Relaxed structures: P42/nmc ZrO2(101) on R-3m Sb2Te3(0001)

2 cells of ZrO2(101) on 3 of Sb2Te3(0001), with [1-1-1] along [10-10]; the film is strained by +3.1% and +1.6% in the plane and −2.1% along its normal. The learned potential PET-MAD placed the film on the substrate, for up to three pairs of terminations. DFT then relaxed up to 6 Å on each side of the interface, with the rest of the substrate held and the rest of the film rigid, and the same atoms of each slab alone.

The strained slab of P42/nmc ZrO2(101) alone (56 O and 28 Zr atoms), relaxed in r2SCAN+rVV10:
84
Lattice="0 7.4168 0 -6.4231 -3.7084 0 0 0 33.6" pbc="T T F"
O -5.201 0.029 7.2
O -2.212 1.463 7.442
O -2.076 4.669 7.472
O -5.381 3.086 7.641
Zr -3.262 3.12 8.094
Zr -0.105 4.923 8.149
Zr -3.487 -0.41 8.265
Zr -0.207 1.076 8.327
O -4.585 -2.09 8.771
O -1.351 -0.547 8.79
O -0.74 2.974 9.044
O -4.163 1.244 9.172
O -3.17 3.493 10.083
O -0.114 5.141 10.244
O -0.004 0.923 10.448
O -3.231 -0.782 10.521
Zr -4.384 -2.516 10.986
Zr -1.22 6.682 11.016
Zr -1.155 3.092 11.067
Zr -4.393 1.168 11.177
O -5.538 -0.494 11.641
O -2.336 1.464 11.622
O -5.143 2.92 11.923
O -2.024 4.761 11.941
O -4.407 -2.325 13.068
O -1.196 -0.47 13.068
O -4.163 0.955 13.395
O -0.952 2.809 13.395
Zr -5.346 -0.704 13.909
Zr -2.134 1.15 13.909
Zr -5.354 3.023 13.989
Zr -2.143 4.878 13.989
O -3.332 3.23 14.517
O -0.121 5.084 14.517
O -6.295 -2.772 14.83
O -3.084 -0.917 14.83
O -5.446 -0.526 15.963
O -2.234 1.329 15.963
O -5.202 2.753 16.291
O -1.99 4.607 16.291
Zr -6.384 1.095 16.805
Zr -3.173 2.949 16.805
Zr -6.393 -2.594 16.885
Zr -3.181 -0.74 16.885
O -4.371 -2.388 17.412
O -1.159 -0.534 17.412
O -4.122 0.881 17.726
O -0.911 2.736 17.726
O -3.273 3.127 18.859
O -0.061 4.982 18.859
O -6.241 -2.865 19.186
O -3.029 -1.01 19.186
Zr -4.211 4.748 19.7
Zr -1 6.602 19.7
Zr -4.22 1.059 19.78
Zr -1.008 2.913 19.78
O -5.41 -0.589 20.308
O -2.198 1.265 20.308
O -5.161 2.68 20.621
O -1.949 4.535 20.621
O -4.417 4.858 21.747
O -1.206 6.712 21.747
O -4.013 0.801 22.068
O -0.801 2.655 22.068
Zr -5.171 -0.836 22.581
Zr -1.959 1.018 22.581
Zr -5.115 2.911 22.682
Zr -1.903 4.766 22.682
O -6.319 1.23 23.197
O -3.107 3.084 23.197
O -6.329 -3.07 23.542
O -3.118 -1.216 23.542
O -5.542 -0.825 24.59
O -2.331 1.03 24.59
O -4.938 2.561 24.895
O -1.726 4.415 24.895
Zr -6.07 0.995 25.411
Zr -2.858 2.849 25.411
Zr -6.293 -2.766 25.57
Zr -3.081 -0.912 25.57
O -4.171 4.759 26.09
O -0.96 6.613 26.09
O -4.28 0.49 26.417
O -1.069 2.344 26.417
